Relaxed structures from a DFT study of the reaction NH3(g) + CH3* → NH2* + CH4(g) (exchange with a surface group; the molecule's H atom bonds to the surface group's C atom, and the rest of the molecule stays on the surface) at a surface Ga atom on otherwise clean GaN(11-20)

They can include metastable forms and reference structures, such as a clean host or a free molecule. Learned potentials proposed many of the starting structures, and made any amorphous part.

A slab (CGa40H23N41), relaxed in r2SCAN+rVV10 with the first 32 atoms held:
105
Lattice="11.0051 0 0 0 10.3482 0 0 0 22.5" pbc="T T F"
H 3.844 2.071 6
H 9.347 2.071 6
H 1.658 4.658 6
H 7.161 4.658 6
H 3.844 7.245 6
H 9.347 7.245 6
H 1.658 9.832 6
H 7.161 9.832 6
H 1.394 2.281 6.458
H 6.897 2.281 6.458
H 4.109 4.868 6.458
H 9.611 4.868 6.458
H 1.394 7.455 6.458
H 6.897 7.455 6.458
H 4.109 10.042 6.458
H 9.611 10.042 6.458
Ga 0.917 0 7.284
Ga 6.42 0 7.284
N 0.917 1.949 7.284
N 6.42 1.949 7.284
Ga 4.585 2.587 7.284
Ga 10.088 2.587 7.284
N 4.585 4.536 7.284
N 10.088 4.536 7.284
Ga 0.917 5.174 7.284
Ga 6.42 5.174 7.284
N 0.917 7.123 7.284
N 6.42 7.123 7.284
Ga 4.585 7.761 7.284
Ga 10.088 7.761 7.284
N 4.585 9.71 7.284
N 10.088 9.71 7.284
Ga 3.645 0.025 8.866
Ga 9.15 0.023 8.871
N 3.684 1.972 8.887
N 9.188 1.971 8.889
Ga 1.853 2.616 8.868
Ga 7.36 2.621 8.869
N 1.817 4.561 8.892
N 7.308 4.565 8.906
Ga 3.649 5.202 8.868
Ga 9.142 5.205 8.871
N 3.684 7.145 8.89
N 9.194 7.149 8.893
Ga 1.85 7.788 8.873
Ga 7.363 7.782 8.871
N 1.817 9.734 8.888
N 7.319 9.73 8.886
Ga 4.609 2.609 10.44
Ga 4.599 7.795 10.45
Ga 0.9 0.026 10.453
Ga 6.417 0.025 10.454
N 0.933 1.98 10.452
N 6.442 1.979 10.458
Ga 10.097 2.613 10.456
N 4.572 4.559 10.467
N 10.062 4.563 10.46
Ga 0.891 5.211 10.451
Ga 6.415 5.205 10.509
N 0.934 7.156 10.458
N 6.429 7.152 10.452
Ga 10.094 7.787 10.487
N 4.572 9.745 10.451
N 10.072 9.741 10.454
Ga 3.642 5.228 12.034
Ga 3.647 0.009 12.088
Ga 9.169 0.007 12.107
N 3.663 1.968 12.05
N 9.177 1.965 12.07
Ga 1.842 2.614 12.087
Ga 7.368 2.625 12.094
N 1.834 4.561 12.061
N 7.298 4.561 12.117
Ga 9.128 5.201 12.092
N 9.177 7.143 12.07
N 3.663 7.151 12.064
Ga 1.825 7.792 12.115
Ga 7.351 7.752 12.09
N 1.832 9.736 12.061
N 7.348 9.713 12.055
Ga 0.723 0.146 13.428
Ga 6.249 0.118 13.411
Ga 4.769 2.661 13.408
Ga 10.277 2.734 13.436
Ga 0.722 5.349 13.412
Ga 4.802 7.899 13.412
N 6.431 1.933 13.631
N 0.946 1.964 13.649
N 4.575 4.536 13.607
N 0.915 7.147 13.648
Ga 10.166 7.867 13.621
N 4.573 9.711 13.637
N 10.07 4.548 13.655
N 6.448 7.125 13.662
N 10.074 9.733 13.66
Ga 6.486 5.223 13.81
H 4.075 4.79 14.458
H 8.06 7.239 14.88
H 9.24 6.094 15.138
N 9.061 7.102 15.122
H 8.131 4.207 15.523
C 7.092 4.538 15.557
H 6.493 3.677 15.853
H 9.249 7.497 16.036
H 6.995 5.314 16.321

A slab (CGa40H23N41), relaxed in r2SCAN+rVV10 with the first 32 atoms held:
105
Lattice="11.0051 0 0 0 10.3482 0 0 0 22.5" pbc="T T F"
H 3.844 2.071 6
H 9.347 2.071 6
H 1.658 4.658 6
H 7.161 4.658 6
H 3.844 7.245 6
H 9.347 7.245 6
H 1.658 9.832 6
H 7.161 9.832 6
H 1.394 2.281 6.458
H 6.897 2.281 6.458
H 4.109 4.868 6.458
H 9.611 4.868 6.458
H 1.394 7.455 6.458
H 6.897 7.455 6.458
H 4.109 10.042 6.458
H 9.611 10.042 6.458
Ga 0.917 0 7.284
Ga 6.42 0 7.284
N 0.917 1.949 7.284
N 6.42 1.949 7.284
Ga 4.585 2.587 7.284
Ga 10.088 2.587 7.284
N 4.585 4.536 7.284
N 10.088 4.536 7.284
Ga 0.917 5.174 7.284
Ga 6.42 5.174 7.284
N 0.917 7.123 7.284
N 6.42 7.123 7.284
Ga 4.585 7.761 7.284
Ga 10.088 7.761 7.284
N 4.585 9.71 7.284
N 10.088 9.71 7.284
Ga 3.649 0.023 8.869
Ga 9.146 0.026 8.868
N 3.686 1.971 8.887
N 9.188 1.972 8.889
Ga 1.857 2.615 8.867
Ga 7.357 2.622 8.871
N 1.821 4.561 8.891
N 7.307 4.565 8.905
Ga 3.655 5.207 8.872
Ga 9.137 5.2 8.868
N 3.689 7.149 8.896
N 9.186 7.145 8.888
Ga 1.859 7.786 8.869
Ga 7.353 7.784 8.873
N 1.817 9.733 8.889
N 7.32 9.732 8.885
Ga 0.9 0.029 10.45
Ga 4.611 2.61 10.442
Ga 0.893 5.203 10.445
Ga 6.415 0.025 10.455
N 0.933 1.982 10.454
N 6.444 1.979 10.458
Ga 10.097 2.615 10.456
N 4.577 4.56 10.468
N 10.063 4.565 10.457
Ga 6.419 5.209 10.516
N 0.919 7.153 10.454
N 6.437 7.153 10.451
Ga 4.607 7.792 10.478
Ga 10.082 7.789 10.46
N 4.573 9.744 10.45
N 10.07 9.741 10.456
N 3.666 1.971 12.049
Ga 3.665 5.234 12.043
Ga 3.664 0.007 12.094
Ga 9.147 0.014 12.097
N 9.177 1.961 12.071
Ga 1.853 2.615 12.085
Ga 7.363 2.627 12.102
N 1.846 4.563 12.059
N 7.3 4.563 12.12
Ga 9.119 5.189 12.094
N 9.166 7.137 12.075
N 3.662 7.154 12.062
Ga 1.854 7.786 12.068
Ga 7.306 7.757 12.128
N 1.833 9.731 12.059
N 7.344 9.713 12.051
Ga 6.229 0.097 13.41
Ga 0.739 0.159 13.422
Ga 4.786 2.655 13.412
Ga 10.271 2.734 13.435
Ga 0.716 5.321 13.394
Ga 10.261 7.906 13.434
N 6.441 1.914 13.63
N 4.594 4.528 13.619
N 10.075 4.544 13.635
N 6.391 7.141 13.636
Ga 4.687 7.853 13.59
N 4.552 9.731 13.648
N 10.087 9.717 13.649
N 0.944 1.969 13.65
N 0.948 7.132 13.666
Ga 6.524 5.276 13.838
H 4.079 4.755 14.467
H 2.487 7.325 14.857
N 3.459 7.455 15.208
H 7.355 3.516 15.517
C 7.205 4.595 15.546
H 3.489 8.328 15.727
H 8.152 5.081 15.783
H 3.701 6.704 15.846
H 6.493 4.827 16.346

A slab (Ga40H19N41), relaxed in r2SCAN+rVV10 with the first 32 atoms held:
100
Lattice="11.0051 0 0 0 10.3482 0 0 0 22.5" pbc="T T F"
H 3.844 2.071 6
H 9.347 2.071 6
H 1.658 4.658 6
H 7.161 4.658 6
H 3.844 7.245 6
H 9.347 7.245 6
H 1.658 9.832 6
H 7.161 9.832 6
H 1.394 2.281 6.458
H 6.897 2.281 6.458
H 4.109 4.868 6.458
H 9.611 4.868 6.458
H 1.394 7.455 6.458
H 6.897 7.455 6.458
H 4.109 10.042 6.458
H 9.611 10.042 6.458
Ga 0.917 0 7.284
Ga 6.42 0 7.284
N 0.917 1.949 7.284
N 6.42 1.949 7.284
Ga 4.585 2.587 7.284
Ga 10.088 2.587 7.284
N 4.585 4.536 7.284
N 10.088 4.536 7.284
Ga 0.917 5.174 7.284
Ga 6.42 5.174 7.284
N 0.917 7.123 7.284
N 6.42 7.123 7.284
Ga 4.585 7.761 7.284
Ga 10.088 7.761 7.284
N 4.585 9.71 7.284
N 10.088 9.71 7.284
Ga 3.642 0.025 8.865
Ga 9.153 0.02 8.873
N 3.686 1.974 8.89
N 9.19 1.969 8.888
Ga 1.85 2.614 8.871
Ga 7.366 2.613 8.868
N 1.817 4.559 8.896
N 7.317 4.559 8.895
Ga 3.642 5.205 8.864
Ga 9.154 5.21 8.873
N 3.681 7.146 8.889
N 9.192 7.15 8.891
Ga 1.843 7.787 8.876
Ga 7.366 7.786 8.87
N 1.816 9.734 8.888
N 7.317 9.734 8.888
Ga 4.611 2.615 10.44
N 0.922 7.145 10.449
Ga 4.591 7.8 10.45
N 10.07 9.734 10.449
Ga 0.894 0.021 10.457
Ga 6.413 0.027 10.455
N 0.934 1.977 10.455
N 6.443 1.983 10.463
Ga 10.096 2.61 10.462
N 4.581 4.568 10.471
N 10.061 4.559 10.459
Ga 0.889 5.202 10.462
Ga 6.42 5.218 10.459
N 6.426 7.16 10.457
Ga 10.085 7.78 10.505
N 4.569 9.75 10.453
Ga 3.619 5.232 12.021
Ga 3.63 0.025 12.078
N 9.177 1.937 12.063
N 3.669 1.984 12.053
Ga 1.832 2.601 12.101
Ga 7.382 2.595 12.099
N 1.843 4.549 12.078
N 7.324 4.545 12.088
Ga 9.167 5.221 12.119
N 9.17 7.146 12.073
N 3.627 7.153 12.054
Ga 1.771 7.784 12.118
Ga 7.374 7.785 12.097
N 1.83 9.726 12.054
N 7.337 9.729 12.061
Ga 9.183 10.324 12.119
Ga 0.709 0.089 13.447
Ga 6.26 0.127 13.434
Ga 4.777 2.635 13.419
Ga 10.297 2.679 13.434
Ga 0.719 5.346 13.448
Ga 4.702 7.958 13.402
Ga 6.375 5.39 13.472
N 4.632 4.532 13.639
N 10.106 4.477 13.602
N 0.888 7.142 13.649
N 6.353 7.189 13.631
N 4.557 9.767 13.643
N 0.963 1.909 13.653
N 6.452 1.952 13.665
N 10.061 9.688 13.663
Ga 10.073 7.789 13.809
H 4.137 4.83 14.478
N 9.033 6.925 15.119
H 8.474 7.561 15.677
H 9.587 6.366 15.757
